Relaxed point defects in Cs2Sn3I8 (C2/m)

Each is one defect in a periodic cell, named by the atoms that it adds and removes. Nearby atoms may have rearranged, and its site needn't be the most stable one. Unless it was free, the lattice is the bulk crystal's, which may come from another functional.

One I vacancy (Cs8I31Sn12, charge +1), loosely relaxed in r2SCAN:
51
Lattice="-9.5879 7.0293 -0.4006 -1.1069 4.6862 14.0383 9.5879 11.7155 0.4006" pbc="T T T"
Sn 0.031 14.082 0.014
Sn 0.026 18.703 0.023
I -2.993 4.691 1.017
I -2.987 9.369 1.004
I -3.049 14.052 1.085
I 6.534 11.711 1.489
I 0.834 2.329 2.038
I 0.83 11.723 2.02
I 0.886 16.403 2.038
I 0.643 7.031 2.139
Sn -2.16 7.042 2.972
Sn -2.384 11.706 3.138
Sn -2.388 16.386 3.142
Sn 7.197 14.045 3.533
I -5.021 11.582 4.58
I 4.596 9.36 4.976
I 4.574 14.178 4.986
I -1.406 4.779 5.139
I -1.36 9.296 5.129
I -1.34 18.767 5.145
I -1.362 14.012 5.154
Cs -7.931 9.437 5.643
Cs 1.815 11.712 6.003
Cs 1.84 7.021 6.074
Cs 1.678 16.349 6.058
Cs -2.913 11.708 8.035
Cs -2.93 16.405 8.017
Cs -2.796 7.041 8.211
Cs 6.654 14.051 8.434
I 0.203 4.676 8.91
I -5.722 9.329 8.932
I 0.234 9.392 8.889
I 0.188 14.064 8.914
I 0.186 18.739 8.896
I -5.684 14.054 9.084
I 3.878 16.443 9.341
I 3.871 11.712 9.438
Sn -8.296 9.354 10.49
Sn 1.302 7.03 10.896
Sn 1.275 11.725 10.892
Sn 1.305 16.417 10.869
I -1.936 11.708 12.025
I -1.926 16.403 12.008
I -1.918 21.082 12.016
I -1.967 7.034 12.056
I -7.633 11.711 12.562
I 1.967 9.375 12.954
I 1.975 14.067 12.963
I 1.966 18.754 12.966
Sn -1.074 14.156 13.939
Sn -1.089 9.295 13.954

One I vacancy (Cs8I31Sn12, charge -1), loosely relaxed in r2SCAN:
51
Lattice="-9.5879 7.0293 -0.4006 -1.1069 4.6862 14.0383 9.5879 11.7155 0.4006" pbc="T T T"
Sn -0.219 5.285 0.237
Sn -0.201 8.754 0.242
I -3.13 9.23 1.022
I -3.045 14.126 1.043
I -3.149 4.802 1.052
I 6.54 11.675 1.462
I 0.771 2.413 2.035
I 0.763 11.65 2.039
I 0.811 16.407 2.114
Sn -2.163 7.021 2.891
Sn -2.313 11.732 3.116
Sn -2.339 16.406 3.09
Sn 7.285 14.049 3.567
I -4.869 7.028 4.578
I -4.989 11.752 4.579
I 4.603 9.36 5.02
I -1.181 4.614 5.101
I -1.224 9.44 5.069
I -1.319 13.989 5.097
I 4.661 14.06 5.099
I -1.318 18.803 5.14
Cs -7.692 9.304 5.573
Cs 1.815 11.745 5.981
Cs 1.885 16.462 5.974
Cs 1.857 7.027 6.176
Cs -2.922 6.956 7.936
Cs -2.921 11.727 7.923
Cs -2.931 16.454 8.058
Cs 6.722 14.077 8.484
I 0.147 14.161 8.827
I 0.275 4.671 8.906
I 0.126 9.28 8.869
I 0.268 18.748 8.883
I -5.652 9.369 9.053
I -5.67 14.079 9.145
I 3.827 11.735 9.443
I 3.858 16.366 9.441
Sn -8.289 9.368 10.51
Sn 1.232 11.729 10.876
Sn 1.194 16.352 10.931
Sn 1.183 7.077 10.968
I -1.907 6.856 11.944
I -2.168 11.718 11.966
I -1.907 16.558 11.961
I -1.857 21.089 12.022
I -7.62 11.722 12.584
I 1.885 13.899 12.933
I 1.856 9.548 12.952
I 1.975 18.736 12.976
Sn -1.084 4.77 14.03
Sn -1.076 18.665 14.022

One Cs vacancy (Cs7I32Sn12, charge -1), relaxed in r2SCAN:
51
Lattice="-9.5879 7.0293 -0.4006 -1.1069 4.6862 14.0383 9.5879 11.7155 0.4006" pbc="T T T"
Sn 0.003 9.36 0.002
Sn 0.054 14.046 0.023
I -3.095 4.723 1.084
I -3.07 9.325 1.075
I -2.995 14.118 1.067
I 6.547 11.638 1.467
I 0.781 2.367 2.025
I 0.805 7.027 1.982
I 0.926 11.661 1.994
I 0.999 16.407 1.964
Sn -2.395 7.045 3.17
Sn -2.381 11.704 3.179
Sn -2.307 16.381 3.154
Sn 7.161 14.062 3.577
I -4.96 11.932 4.529
I -5.046 7.112 4.587
I 4.71 9.212 4.925
I 4.518 13.938 5.006
I -1.171 13.989 5.129
I -1.44 4.623 5.155
I -1.411 9.392 5.157
I -1.269 18.819 5.157
Cs -7.738 9.681 5.577
Cs 1.845 11.355 5.963
Cs 1.826 16.408 6.01
Cs -2.842 7.027 7.997
Cs -2.954 11.77 7.965
Cs -2.912 16.375 7.963
Cs 6.647 14.028 8.418
I 0.167 4.597 8.935
I 0.138 9.463 8.932
I 0.213 14.036 8.886
I 0.223 18.776 8.887
I -5.683 9.361 9.015
I -5.607 14.079 9.313
I 3.867 11.678 9.413
I 3.901 16.416 9.439
Sn -8.311 9.379 10.475
Sn 1.27 7.027 10.853
Sn 1.227 11.709 10.863
Sn 1.262 16.408 10.898
I -2.013 6.995 12.012
I -1.968 11.721 11.971
I -1.94 16.434 11.987
I -1.914 21.063 12.011
I -7.65 11.781 12.539
I 1.889 9.332 12.952
I 1.936 14.093 12.98
I 1.989 18.683 12.971
Sn -1.152 9.391 14.016
Sn 8.467 16.4 14.43

One Sn vacancy (Cs8I32Sn11, charge -2), relaxed in r2SCAN:
51
Lattice="-9.5879 7.0293 -0.4006 -1.1069 4.6862 14.0383 9.5879 11.7155 0.4006" pbc="T T T"
I -3.073 4.638 1.07
I -3.053 9.386 1.053
I -3.061 14.081 1.072
I 6.428 11.718 1.583
I 0.765 2.45 2.063
I 0.801 7.081 2.076
I 0.809 11.654 2.077
I 0.761 16.288 2.057
Sn -2.358 6.99 3.144
Sn -2.344 11.738 3.134
Sn -2.327 16.489 3.057
Sn 7.259 13.961 3.467
I -5.003 7.028 4.623
I -4.991 11.726 4.596
I 4.611 9.369 5.028
I -1.355 9.36 5.138
I 4.639 14.04 5.088
I -1.281 18.745 5.148
I -1.34 4.78 5.197
I -1.336 13.972 5.188
Cs -7.81 9.39 5.567
Cs 1.803 7.049 6.027
Cs 1.803 11.709 5.994
Cs 1.797 16.35 5.954
Cs -2.91 11.72 8.037
Cs -2.906 16.379 7.997
Cs -2.895 7.072 8.073
Cs 6.707 14.033 8.457
I 0.228 9.46 8.841
I 0.239 18.648 8.827
I 0.178 4.679 8.876
I -5.732 9.381 8.933
I 0.253 14.062 8.889
I -5.714 14.059 8.996
I 3.893 11.7 9.433
I 3.903 16.397 9.407
Sn -8.357 9.458 10.555
Sn 1.244 11.686 10.895
Sn 1.255 16.433 10.883
Sn 1.223 6.934 10.969
I -1.871 7.132 11.968
I -1.911 11.772 11.957
I -1.904 16.343 11.955
I -1.865 20.962 11.956
I -7.534 11.705 12.44
I 1.96 9.335 12.954
I 1.95 14.047 12.979
I 1.971 18.785 12.959
Sn -1.116 9.223 14.036
Sn -1.105 14.056 14.035
Sn -1.095 18.88 14.029

One interstitial I atom (Cs8I33Sn12, charge +1), loosely relaxed in r2SCAN:
53
Lattice="-9.5879 7.0293 -0.4006 -1.1069 4.6862 14.0383 9.5879 11.7155 0.4006" pbc="T T T"
Sn 0.041 18.711 0.019
I -2.86 9.332 0.942
I -2.846 4.707 0.976
I -3.063 14.065 1.079
I 6.554 11.737 1.49
I 0.828 11.781 2.047
I 0.853 2.28 2.118
I 0.796 7.048 2.129
I 0.835 16.383 2.064
Sn -2.048 7.048 2.978
Sn -2.237 11.717 3.064
Sn -2.417 16.383 3.132
Sn 7.347 14.035 3.473
I -5.032 5.631 4.319
I -4.994 8.457 4.423
I -5.001 11.738 4.581
I 4.541 9.359 4.929
I 4.538 14.046 4.884
I -1.189 4.73 5.087
I -1.128 9.411 5.071
I -1.423 13.975 5.157
I -1.449 18.783 5.18
Cs -8.121 9.421 5.927
Cs 1.832 7.017 6.137
Cs 1.798 11.735 6.07
Cs 1.352 16.311 6.214
Cs -2.969 7.087 7.872
Cs -2.992 16.352 8.036
Cs -2.893 11.645 8.092
Cs 6.601 14.13 8.414
I 0.203 9.333 8.926
I 0.055 4.774 8.997
I 0.121 14.019 8.977
I 0.022 18.726 9.004
I -5.773 9.37 9.056
I -5.707 13.972 9.06
I 3.799 16.474 9.341
I 3.888 11.727 9.383
Sn -8.366 9.398 10.544
Sn 1.288 7.039 10.927
Sn 1.325 11.69 10.913
Sn 1.263 16.406 10.914
I -1.937 16.37 12.041
I -1.913 7.059 12.067
I -1.855 11.678 12.072
I -2 21.126 12.057
I -7.629 11.677 12.607
I 2.08 14.054 12.931
I 2.1 9.374 12.967
I 1.934 18.785 12.973
Sn -0.995 14.108 13.948
Sn -0.969 9.299 14.001
Sn -1.099 18.804 14.036

One interstitial I atom (Cs8I33Sn12, charge -1), loosely relaxed in r2SCAN:
53
Lattice="-9.5879 7.0293 -0.4006 -1.1069 4.6862 14.0383 9.5879 11.7155 0.4006" pbc="T T T"
Sn -9.463 7.153 -0.293
Sn 0.257 13.969 0.2
I -3.144 9.47 0.917
I -3.127 4.784 0.998
I -2.799 14.02 0.972
I 6.745 11.593 1.297
I 0.756 7.053 1.839
I 0.681 2.483 2.031
I 0.709 11.272 2.035
I 0.932 16.647 2.137
I 3.6 13.684 2.736
Sn -2.378 7.038 3.098
Sn -2.408 11.64 3.078
Sn -2.227 16.463 3.107
Sn 6.333 14.07 3.594
I -5.049 7.059 4.492
I -5.063 11.712 4.541
I 4.616 9.385 4.822
I -1.204 4.922 4.964
I -1.329 9.386 5.121
I -1.221 14.002 5.053
I -1.381 18.711 5.082
Cs -7.915 9.386 5.487
Cs 1.834 7.112 5.949
Cs 2.032 11.897 5.898
Cs 1.816 16.389 5.964
I 5.032 14.437 6.266
Cs -2.907 6.931 7.831
Cs -2.907 16.408 7.849
Cs -2.865 11.731 7.894
I 0.223 4.69 8.818
I 0.189 9.316 8.808
I -5.635 9.362 8.843
I 0.196 14.099 8.83
I 0.28 18.711 8.809
I -5.682 14.057 8.947
Cs 6.722 13.944 9.314
I 3.819 11.582 9.457
I 3.929 16.466 9.559
Sn -8.149 9.389 10.441
Sn 1.286 7.008 10.825
Sn 1.159 11.668 10.845
Sn 1.27 16.433 10.857
I -2.101 11.612 11.812
I -1.952 6.983 11.897
I -1.883 16.674 12.047
I -1.621 20.935 12.328
I -7.409 11.713 12.424
I 2.151 18.772 12.79
I 1.884 9.371 12.894
I 1.878 13.998 12.902
Sn -1.244 9.332 13.946
Sn -1.258 13.99 13.878

One interstitial Cs atom (Cs9I32Sn12, charge +1), relaxed in r2SCAN:
53
Lattice="-9.5879 7.0293 -0.4006 -1.1069 4.6862 14.0383 9.5879 11.7155 0.4006" pbc="T T T"
I -3.155 14.036 1.023
I -2.946 4.759 1.088
I -3.118 9.32 1.099
I 6.618 11.685 1.432
I 0.867 7.095 2.011
I 0.765 11.724 1.976
Cs 3.749 14.067 2.007
I 0.759 16.367 1.999
I 0.821 2.335 2.087
Sn -2.445 11.704 3.139
Sn -2.423 16.351 3.122
Sn -2.354 7.086 3.159
Sn 7.414 14.052 3.69
I -5.015 6.945 4.509
I -5.039 11.74 4.547
I 4.535 9.454 4.897
I -1.356 14.06 5.115
I -1.269 18.723 5.091
I -1.253 4.622 5.151
I -1.358 9.428 5.172
I 4.746 14.026 5.475
Cs -7.759 9.34 5.588
Cs 1.785 7.075 5.972
Cs 1.773 11.697 6.143
Cs 1.797 16.373 6.107
Cs -2.968 16.426 7.945
Cs -3.02 7.024 7.991
Cs -2.976 11.716 8.007
Cs 6.734 14.066 8.642
I 0.146 4.866 8.815
I 0.101 13.969 8.84
I 0.135 18.713 8.783
I 0.143 9.35 8.93
I -5.796 9.4 8.969
I -5.743 14.088 8.967
I 3.864 11.699 9.524
I 3.814 16.368 9.492
Sn -8.445 9.495 10.305
Sn 1.129 16.297 10.755
Sn 1.272 7.068 10.859
Sn 1.249 11.69 10.917
I -1.938 7.049 12.041
I -1.989 11.679 12.037
I -2.105 16.372 11.966
I -2.065 21.158 12.018
I -7.629 11.634 12.495
I 1.763 18.785 12.587
I 1.877 14.084 12.95
I 1.995 9.406 12.983
Sn -1.335 18.722 13.908
Sn -1.061 4.715 13.97
Sn -1.016 9.414 14.032
Sn -1.162 14.021 13.988

One interstitial Sn atom (Cs8I32Sn13, charge +4), relaxed in r2SCAN:
53
Lattice="-9.5879 7.0293 -0.4006 -1.1069 4.6862 14.0383 9.5879 11.7155 0.4006" pbc="T T T"
Sn -9.244 6.951 -0.279
Sn -0.049 14.048 0.037
Sn 0.016 4.823 0.108
Sn -0.065 9.309 0.081
I -2.886 4.806 1.101
I -2.928 14.041 1.054
I -2.998 9.314 1.241
I 6.931 11.835 1.238
Sn 3.753 11.745 1.774
I 0.997 6.926 2.002
I 0.758 2.403 2.162
I 0.791 16.411 2.226
I 0.755 11.726 2.287
Sn -2.275 16.392 3.106
Sn -2.333 7.04 3.292
Sn -2.502 11.71 3.342
Sn 7.362 14.097 3.563
I 4.089 9.569 3.78
I 4.076 13.901 3.767
I -5.001 6.89 4.432
I -5.089 11.766 4.658
I -1.656 18.751 5.232
I -1.41 4.499 5.341
I -1.583 14.259 5.262
I -1.402 9.486 5.359
Cs -7.779 9.264 5.586
Cs 1.702 7.093 5.931
Cs 1.796 11.748 6.109
Cs 1.76 16.361 6.086
Cs -3.021 6.973 7.959
Cs -3.017 11.752 8.159
Cs -2.851 16.428 8.381
Cs 6.73 14.072 8.767
I 0.326 4.963 9.021
I -5.731 9.338 8.951
I 0.203 13.925 9.009
I 0.255 18.811 8.972
I 0.197 9.13 9.126
I -5.889 14.147 9.143
I 3.838 11.712 9.405
I 3.828 16.34 9.452
Sn -8.187 9.21 10.507
Sn 1.228 7.028 10.947
Sn 1.345 11.825 10.959
Sn 1.324 16.383 10.966
I -1.537 6.877 11.98
I -1.954 11.81 12.121
I -1.963 16.391 12.198
I -1.824 21.096 12.18
I -7.361 12.018 12.362
I 2.061 9.018 12.847
I 2.058 14.105 13.045
I 2.156 18.691 12.984

One interstitial Sn atom (Cs8I32Sn13, charge +2), loosely relaxed in r2SCAN:
53
Lattice="-9.5879 7.0293 -0.4006 -1.1069 4.6862 14.0383 9.5879 11.7155 0.4006" pbc="T T T"
Sn 0.099 4.726 0.042
Sn 0.019 14.087 0.037
Sn -0.028 9.288 0.083
I -2.934 4.727 1.046
I -2.974 14.051 1.036
I -3.076 9.328 1.178
I 6.875 11.722 1.284
Sn 3.721 11.724 1.72
I 0.857 6.984 2.087
I 0.77 2.4 2.197
I 0.721 16.389 2.233
I 0.68 11.739 2.279
Sn -2.313 16.361 3.08
Sn -2.408 7.006 3.23
Sn -2.557 11.686 3.261
Sn 7.298 14.106 3.481
I 4.021 9.536 3.835
I 4.056 13.913 3.823
I -5.031 6.892 4.591
I -5.156 11.762 4.59
I -1.603 18.747 5.235
I -1.466 4.538 5.254
I -1.446 9.411 5.264
I -1.558 14.169 5.255
Cs -7.807 9.276 5.671
Cs 1.678 7.082 5.989
Cs 1.714 11.748 6.127
Cs 1.722 16.352 6.096
Cs -2.879 6.961 8.117
Cs -2.943 11.785 8.11
Cs -2.778 16.443 8.314
Cs 6.799 14.026 8.716
I -5.724 14.183 8.841
I 0.323 4.587 8.967
I -5.612 9.347 9.027
I 0.178 9.484 9.022
I 0.241 14.047 9.024
I 0.315 18.755 9.024
I 3.893 11.703 9.373
I 3.901 16.327 9.469
Sn -8.146 9.418 10.511
Sn 1.392 7.091 10.909
Sn 1.36 11.671 10.939
Sn 1.351 16.384 10.998
I -1.781 6.948 12.079
I -1.894 11.76 12.104
I -1.899 16.407 12.147
I -1.769 21.127 12.126
I -7.345 11.817 12.559
I 2.083 9.33 13.006
I 1.996 14.106 13.187
I 2.073 18.675 13.164
Sn -10.318 11.769 13.615

I in place of one Cs atom (Cs7I33Sn12, charge +2), relaxed in r2SCAN:
52
Lattice="-9.5879 7.0293 -0.4006 -1.1069 4.6862 14.0383 9.5879 11.7155 0.4006" pbc="T T T"
I -3.196 9.294 1.12
I -3.31 4.73 1.221
I -2.888 14.382 1.16
I 6.614 11.399 1.557
I 0.788 6.984 1.857
I 0.766 2.497 1.966
I 0.392 11.655 2.226
I 0.708 16.433 2.167
Sn -2.322 11.218 3.053
Sn -2.092 16.42 3.084
Sn -2.371 6.778 3.229
Sn 7.1 14.089 3.587
I -4.756 12.383 4.3
I -4.92 7.133 4.678
I 4.951 9.352 4.655
I -1.18 14.471 5.033
I -1.229 18.598 4.977
I 4.583 13.877 5.122
I -1.451 4.503 5.173
I -1.42 9.522 5.201
Cs -7.627 9.702 5.466
I 2.586 6.463 6.127
Cs 1.971 11.276 6.073
Cs 2.015 16.449 6.167
Cs -3.062 11.884 8.008
Cs -2.839 6.943 8.113
Cs -2.906 16.426 8.052
Cs 6.618 14.035 8.566
I 0.208 13.924 8.664
I 0.235 18.867 8.759
I 0.25 4.553 8.922
I -5.649 9.351 8.901
I 0.139 9.379 8.886
I 3.85 11.638 9.54
I 3.866 16.382 9.651
I -5.369 14.191 9.922
Sn -8.245 9.391 10.34
Sn 1.156 11.674 10.735
Sn 1.162 16.418 10.801
Sn 1.385 7.027 10.882
I -2.101 11.807 11.909
I -2.049 6.873 12.012
I -2.119 16.55 12.03
I -1.847 21.073 11.986
I -7.639 11.765 12.614
I 1.773 14.134 12.93
I 1.954 18.528 12.899
I 1.726 9.369 12.98
Sn -1.076 18.777 13.82
Sn -1.128 13.885 13.853
Sn -0.998 4.801 13.956
Sn -1.191 9.379 13.954

I in place of one Cs atom (Cs7I33Sn12, charge -2), relaxed in r2SCAN:
52
Lattice="-9.5879 7.0293 -0.4006 -1.1069 4.6862 14.0383 9.5879 11.7155 0.4006" pbc="T T T"
Sn 0.049 9.358 0.108
Sn 0.284 14.071 0.182
I -3.079 9.38 1.009
I -3.306 4.678 1.072
I -2.836 14.2 1.082
I 6.562 11.558 1.475
I 0.712 2.463 1.927
I 0.647 6.878 2.023
I 1.191 16.496 2.011
I 1.083 11.634 2.128
Sn -2.55 7.019 3.101
Sn -2.291 11.713 3.107
Sn -2.13 16.448 3.137
Sn 7.053 14.047 3.508
I -4.923 12.015 4.272
I -5.202 7.223 4.549
I 4.905 9.255 4.92
I 4.408 13.798 4.924
I -1.674 4.631 5.129
I -1.531 9.37 5.114
I -1.075 13.929 5.138
I -1.166 18.942 5.143
Cs -7.805 9.974 5.47
Cs 1.815 11.057 6.005
Cs 1.848 16.388 6.039
I 1.958 7.032 6.95
Cs -3.14 11.94 7.786
Cs -2.879 16.379 7.939
Cs -2.855 7.049 7.981
Cs 6.478 13.867 8.352
I -5.735 9.463 8.867
I 0.205 14.173 8.922
I 0.188 18.611 8.931
I -0.122 4.251 8.988
I -0.232 9.75 9.034
I 3.766 11.515 9.403
I 3.945 16.418 9.441
Sn 1.499 7.048 9.806
I -5.207 14.186 9.984
Sn -8.311 9.319 10.52
Sn 1.291 16.394 10.945
Sn 1.13 11.76 10.976
I -1.981 6.897 11.914
I -2.001 11.936 12.005
I -1.804 16.465 12.145
I -1.818 20.925 12.107
I -7.711 11.746 12.368
I 1.671 9.365 12.885
I 1.972 14.062 13.109
I 2.145 18.662 13.052
Sn -10.578 11.743 13.503
Sn -1.223 9.361 13.88

I in place of one Cs atom (Cs7I33Sn12, charge +1, atomic moments summing to 0.7 μB), relaxed in r2SCAN:
52
Lattice="-9.5879 7.0293 -0.4006 -1.1069 4.6862 14.0383 9.5879 11.7155 0.4006" pbc="T T T"
I -3.147 9.465 1.123
I -2.911 14.213 1.07
I -3.259 4.751 1.197
I 6.573 11.523 1.479
I 0.766 6.983 1.881
I 0.752 2.45 1.977
I 0.879 16.421 2.06
I 0.485 11.645 2.18
Sn -2.268 11.517 3.039
Sn -2.146 16.401 3.068
Sn -2.388 6.868 3.206
Sn 7.117 14.04 3.583
I -4.844 12.346 4.336
I -4.968 7.091 4.653
I 4.876 9.371 4.728
I -1.161 14.225 5.018
I -1.199 18.697 5.03
I -1.461 4.576 5.146
I 4.564 13.878 5.085
I -1.466 9.603 5.16
Cs -7.726 9.587 5.498
Cs 1.895 11.333 6.05
Cs 1.934 16.388 6.109
I 2.527 6.305 6.242
Cs -3.042 11.88 7.999
Cs -2.91 16.393 7.951
Cs -2.837 6.983 8.066
Cs 6.641 14.003 8.481
I 0.207 13.976 8.795
I 0.233 18.804 8.827
I 0.189 4.531 8.939
I -5.671 9.365 8.915
I 0.148 9.416 8.91
I 3.854 11.642 9.477
I 3.902 16.384 9.567
I -5.318 14.192 9.953
Sn -8.265 9.384 10.386
Sn 1.19 11.676 10.779
Sn 1.414 7.022 10.902
Sn 1.22 16.412 10.856
I -2.075 11.768 11.914
I -1.999 6.898 11.997
I -2.011 16.515 11.994
I -1.897 21.064 11.995
I -7.652 11.759 12.601
I 1.76 9.333 13.002
I 1.806 14.112 12.991
I 1.98 18.602 12.958
Sn -1.157 13.914 13.865
Sn -1.053 18.812 13.88
Sn -1.061 4.748 13.992
Sn -1.205 9.364 13.97

I in place of one Sn atom (Cs8I33Sn11, charge +1), relaxed in r2SCAN:
52
Lattice="-9.5879 7.0293 -0.4006 -1.1069 4.6862 14.0383 9.5879 11.7155 0.4006" pbc="T T T"
Sn 0.301 4.914 0.058
Sn -0.117 9.455 0.075
I -3.043 14.237 1.029
I -2.982 4.148 1.051
I -2.987 9.639 1.053
I 6.675 11.937 1.573
I 0.909 11.783 1.941
I 0.886 7.196 2.012
I 0.956 16.309 2.031
I 0.677 2.256 2.282
I -4.08 6.058 3.053
Sn -2.326 11.636 3.19
Sn -2.33 16.249 3.181
Sn 7.435 13.916 3.574
I -5.002 11.783 4.507
I 4.786 13.847 4.687
I 4.654 9.352 5.033
I -1.406 4.249 5.071
I -1.217 9.604 5.118
I -1.283 18.941 5.118
I -1.188 14.281 5.218
I -4.818 7.482 5.391
Cs -7.799 9.527 5.7
Cs 1.694 7.093 5.841
Cs 2.059 16.473 5.858
Cs 1.825 11.744 5.992
Cs -2.937 11.677 7.914
Cs -2.937 16.35 8.08
Cs 6.662 13.995 8.541
Cs -2.87 6.996 8.583
I 0.182 18.708 8.704
I 0.149 4.749 8.774
I 0.235 9.346 8.925
I -5.752 14 8.878
I 0.167 13.954 8.899
I -5.758 9.368 8.991
I 3.822 16.3 9.33
I 3.835 11.673 9.388
Sn -8.387 9.303 10.376
Sn 1.297 7.066 10.808
Sn 1.22 16.34 10.844
Sn 1.285 11.794 10.892
I -1.981 16.489 11.956
I -1.981 21.226 12.017
I -1.961 11.581 12.111
I -1.774 7.037 12.176
I -7.581 11.546 12.491
I 1.934 18.785 12.823
I 2.025 14.141 12.871
I 2.055 9.347 12.983
Sn -10.487 11.602 13.592
Sn -1.126 18.731 14.015

I in place of one Sn atom (Cs8I33Sn11, charge +3), relaxed in r2SCAN:
52
Lattice="-9.5879 7.0293 -0.4006 -1.1069 4.6862 14.0383 9.5879 11.7155 0.4006" pbc="T T T"
Sn 0.184 13.901 0.172
I -2.907 9.387 1.238
I -2.961 13.853 1.203
I -2.97 4.668 1.333
I 1.107 6.874 1.943
I 5.78 12.466 1.945
I 0.309 2.151 1.993
I 1.13 11.576 2.032
I 0.941 16.104 2.061
Sn -2.214 16.169 3.035
Sn -2.205 2.533 3.246
Sn -2.151 7.253 3.274
Sn -2.173 11.671 3.307
I -4.784 7.08 4.568
I -4.752 11.678 4.723
I 4.786 9.401 5.037
I 4.861 14.458 5.033
I -1.429 19.125 5.067
I -1.146 4.505 5.15
I -1.273 14.258 5.197
I -1.109 9.354 5.365
Cs -7.607 9.353 5.492
Cs 2.029 11.857 5.846
Cs 2.028 7.057 5.866
Cs 1.805 16.576 5.865
Cs -3.051 7.12 8.042
Cs -2.95 11.712 8.191
Cs -3.011 16.376 8.158
Cs 6.681 14.182 8.54
I 0.201 5.012 8.816
I 0.101 18.733 8.758
I 0.209 13.918 8.86
I 0.336 9.132 8.969
I -5.858 9.446 8.998
I 3.755 16.439 9.242
I 3.86 11.815 9.319
I -5.908 14.049 9.303
Sn -8.417 9.336 10.406
Sn 1.34 11.888 10.831
Sn 1.217 16.439 10.775
Sn 1.068 6.992 10.887
I -1.654 7.028 11.784
I -2.138 20.628 11.904
I -1.938 16.2 12.043
I -1.968 11.691 12.051
I -7.854 11.917 12.308
I 2.065 14.113 12.841
I 2.001 18.834 12.774
I 1.896 8.972 12.887
Sn -1.072 9.457 14.002
Sn -0.952 14.043 14.015
I 6.195 15.483 14.129

I in place of one Sn atom (Cs8I33Sn11, charge -1), loosely relaxed in r2SCAN:
52
Lattice="-9.5879 7.0293 -0.4006 -1.1069 4.6862 14.0383 9.5879 11.7155 0.4006" pbc="T T T"
Sn -9.539 7.075 -0.316
Sn 0.018 14.07 0.034
Sn -0.101 9.391 0.102
I -3.038 4.141 0.209
I -2.972 9.594 1.028
I -2.977 14.176 1.024
I 6.634 11.666 1.442
I 0.615 7.026 2.042
I 0.777 2.44 2.095
I 0.861 11.757 2.069
I 0.886 16.428 2.092
I -4.123 5.664 2.426
Sn -2.353 16.394 3.113
Sn -2.354 11.637 3.193
Sn 7.127 14.184 3.722
I -5.026 11.696 4.592
I -5.015 7.114 4.843
I 4.565 9.378 4.917
I -1.348 18.887 5.094
I -1.308 9.556 5.189
I -1.294 14.15 5.194
I -1.315 4.465 5.341
I 4.58 13.953 5.31
Cs -7.792 9.397 5.745
Cs 1.69 7.034 5.835
Cs 1.785 16.402 6.04
Cs 1.778 11.685 6.127
Cs -2.888 16.458 7.943
Cs -2.785 7.011 7.973
Cs -2.861 11.746 8.014
Cs 6.747 14.053 8.617
I -5.67 14.083 8.856
I 0.236 14.122 8.92
I 0.245 18.728 8.895
I 0.344 4.779 8.965
I 0.27 9.289 8.955
I -5.59 9.33 9.083
I 3.933 16.437 9.437
I 3.93 11.715 9.502
Sn -8.21 9.389 10.564
Sn 1.409 7.05 10.9
Sn 1.32 16.401 10.922
Sn 1.318 11.78 10.962
I -1.741 6.95 11.936
I -1.92 11.787 12.005
I -1.87 16.489 11.994
I -1.821 21.151 12.052
I -7.512 11.647 12.608
I 2.054 14.05 12.939
I 2.036 9.504 13.02
I 2.001 18.761 12.971
Sn -1.011 9.46 14.023

I in place of one Sn atom (Cs8I33Sn11, charge -3), relaxed in r2SCAN:
52
Lattice="-9.5879 7.0293 -0.4006 -1.1069 4.6862 14.0383 9.5879 11.7155 0.4006" pbc="T T T"
Sn 0.047 14.101 0.041
I -3.069 4.607 0.933
I -3.019 9.34 0.915
I -2.982 14.053 0.983
I 8.272 11.805 1.098
I 0.798 7.146 2.005
I 0.742 11.557 2.023
I 0.98 2.887 2.19
I 0.866 15.923 2.279
I 4.762 11.832 2.477
Sn -2.484 16.889 2.684
Sn -2.373 6.964 3.114
Sn -2.345 11.749 3.168
Sn 7.03 13.729 3.181
I -5.057 7.104 4.515
I -5 11.627 4.633
I -1.326 9.299 5.055
I -1.388 18.72 5.054
I -1.286 4.901 5.16
I -1.182 13.703 5.229
I 4.799 8.983 5.323
Cs -7.889 9.406 5.542
I 4.799 14.452 5.457
Cs 2.238 11.714 5.747
Cs 1.743 16.398 5.982
Cs 1.823 6.981 6.065
Cs -2.886 7.081 7.957
Cs -2.851 11.635 8.012
Cs -2.802 16.277 8.035
Cs 6.808 14.035 8.543
I 0.375 9.49 8.722
I -5.716 9.36 8.84
I 0.275 18.645 8.762
I 0.19 4.695 8.877
I 0.389 14.087 8.852
I -5.612 13.972 9.074
I 4.012 11.672 9.416
I 3.986 16.43 9.476
Sn -8.317 9.418 10.55
Sn 1.327 11.682 10.839
Sn 1.261 6.95 10.946
Sn 1.32 16.41 10.879
I -1.835 7.317 11.768
I -1.874 11.792 11.799
I -1.888 16.355 11.868
I -1.784 20.848 11.905
I -7.582 11.693 12.456
I 2.003 9.371 12.926
I 2.02 14.058 12.925
I 2.064 18.799 12.941
Sn -1.169 14.036 13.936
Sn -1.085 9.317 14.034
